Relaxed surfaces of Zn2TeS (I-42d)

Miller indices refer to the conventional cell with roughly a = 5.7 Å, c = 11.4 Å. A slab's termination, or an adsorbate's site, needn't be the most stable one. Unless it was free, the lattice is the bulk crystal's, which may come from another functional.

A (110) slab (6 S, 6 Te and 12 Zn atoms), relaxed in r2SCAN+rVV10:
24
Lattice="6.9964 0 0 -2.3145 6.6025 0 0 0 24.7077" pbc="T T F"
Te 2.383 3.234 6.99
S 0.002 0.033 7.246
Zn 2.719 5.655 7.717
Zn 0.167 2.219 7.854
Zn -1.295 5.697 9.095
Zn 3.485 2.682 9.315
S 5.77 3.353 9.293
Te 3.417 0.055 9.414
Zn 0.025 2.664 11.189
Te 6.935 0.038 11.338
S 2.279 3.351 11.26
Zn 2.188 5.686 11.599
Zn 3.345 2.384 13.109
S 3.437 0.05 13.448
Te 5.777 3.339 13.37
Zn -1.132 5.965 13.518
Te 2.26 3.357 15.294
S 6.927 0.052 15.415
Zn 2.327 5.983 15.393
Zn -0.138 2.396 15.613
Zn -0.99 5.52 16.853
Zn 3.876 2.354 16.991
S -1.155 3.334 17.462
Te 1.226 6.535 17.718

A (102) slab (12 S, 12 Te and 24 Zn atoms), relaxed in r2SCAN+rVV10:
48
Lattice="5.7233 0 0 0 16.1651 0 0 0 24.693" pbc="T T F"
Te 5.716 12.031 7.004
Te 0.061 16.134 6.951
S 0.062 4.137 7.24
S 5.707 8.113 7.29
Zn 4.704 2.197 7.621
Zn 4.803 6.096 7.773
Zn 4.443 14.124 7.802
Zn 4.539 9.946 7.94
Zn 1.333 8.261 9.157
Zn 1.506 12.088 9.152
Te 2.77 2.001 9.283
Zn 1.145 4.06 9.28
Te 2.777 6.091 9.347
S 2.761 14.101 9.347
Zn 1.319 15.973 9.26
S 2.77 10.108 9.394
Zn 4.184 14.294 11.232
S 5.651 16.139 11.213
Zn 4.446 1.994 11.305
S 5.653 4.025 11.315
Te 5.644 12.115 11.278
Te 5.65 8.089 11.384
Zn 4.228 5.893 11.531
Zn 3.966 10.108 11.453
Zn 1.366 4.181 13.162
Zn 1.104 16.132 13.24
Te 2.788 1.986 13.309
S 2.791 6.049 13.378
Zn 1.585 8.08 13.388
Te 2.783 14.124 13.415
S 2.79 10.101 13.48
Zn 1.323 11.946 13.461
Te 5.639 3.983 15.346
S 5.622 12.139 15.345
S 5.632 16.132 15.299
Zn 4.007 6.015 15.413
Te 5.631 8.074 15.41
Zn 4.181 10.267 15.433
Zn 4.194 1.814 15.536
Zn 4.368 14.152 15.541
Zn 1.677 0.129 16.753
Zn 1.941 3.979 16.919
Zn 1.581 12.116 16.891
Zn 1.843 7.878 17.072
S 2.845 1.962 17.403
S 2.924 5.937 17.453
Te 2.922 10.105 17.742
Te 2.854 14.209 17.689

A (001) slab (6 S, 6 Te and 12 Zn atoms), relaxed in r2SCAN+rVV10:
24
Lattice="5.7233 0 0 0 5.7233 0 0 0 31.3815" pbc="T T F"
Zn 4.304 1.619 8.329
Te 0.186 5.527 8.308
S 2.702 3.008 8.635
Zn 1.58 1.411 9.959
Zn 4.117 4.336 9.959
S 2.87 0.019 11.384
Te 5.706 2.856 11.438
Zn 1.465 4.525 12.819
Zn 4.261 1.201 12.851
S 0.002 5.718 14.245
Te 2.854 2.865 14.285
Zn 1.172 1.431 15.691
Zn 4.543 4.292 15.691
S 0.002 2.867 17.137
Te 2.854 5.72 17.096
Zn 4.261 1.661 18.53
Zn 1.465 4.06 18.562
Te 5.706 0.006 19.944
S 2.87 2.842 19.998
Zn 1.58 1.45 21.423
Zn 4.117 4.249 21.422
S 2.702 5.577 22.746
Zn 4.304 1.243 23.052
Te 0.186 3.058 23.073

A (103) slab (16 S, 16 Te and 32 Zn atoms), relaxed in r2SCAN+rVV10 with the first 22 atoms held:
64
Lattice="10.6987 0 0 3.0617 11.0295 0 0 0 26.934" pbc="T T F"
S 11.438 2.765 11.487
S 12.969 8.279 11.487
Zn 2.969 3.388 11.883
Zn 4.5 8.903 11.883
S 4.558 1.705 12.279
S 6.089 7.219 12.279
Zn 6.663 2.605 12.804
Zn 8.193 8.12 12.804
Te 8.377 0.645 13.071
Te 9.907 6.159 13.071
Zn 10.731 1.718 13.467
Zn 12.262 7.233 13.467
Te 3.027 5.099 13.863
Te 4.558 10.614 13.863
Zn 3.976 0.381 14.13
Zn 5.507 5.896 14.13
S 6.846 4.039 14.655
S 8.377 9.554 14.655
Zn 9.075 4.663 15.051
Zn 10.606 10.178 15.051
S 10.664 2.979 15.447
S 12.195 8.494 15.447
Te 1.183 2.169 7.216
Te 3.018 8.209 7.245
Zn 3.253 10.741 7.623
Zn 3.526 2.693 8.24
S 5.303 1.283 8.253
S 6.897 6.792 8.307
Zn 5.332 8.371 8.322
S 10.709 5.927 9.025
S 9.088 0.441 9.145
Zn 7.281 1.893 9.112
Zn 8.924 7.289 9.146
Zn 2.011 6.998 9.477
Zn 0.425 1.511 9.633
Te 3.673 4.845 9.757
Te 5.292 10.424 9.93
Zn 4.633 0.41 10.292
Zn 6.076 5.863 10.277
Te 7.675 3.844 10.706
Te 9.174 9.337 10.69
Zn 10.21 4.707 10.899
Zn 11.664 10.128 10.98
Zn 3.575 9.387 15.947
Zn 2.014 4.026 16.041
Te 3.73 1.981 16.217
Te 5.311 7.429 16.253
Zn 6.1 2.98 16.642
Zn 7.702 8.376 16.657
Te 7.625 0.86 17.001
Te 9.243 6.273 17.183
Zn 10.254 1.741 17.291
Zn 11.779 7.259 17.465
Zn 3.023 0.093 17.776
Zn 4.501 5.559 17.829
S 3.805 10.802 17.774
S 2.258 5.317 17.92
S 7.467 9.597 18.64
Zn 9.626 10.15 18.621
S 5.982 4.072 18.668
Zn 8.224 4.355 18.687
Zn 9.545 0.088 19.321
Te 9.969 2.7 19.71
Te 11.521 8.818 19.698
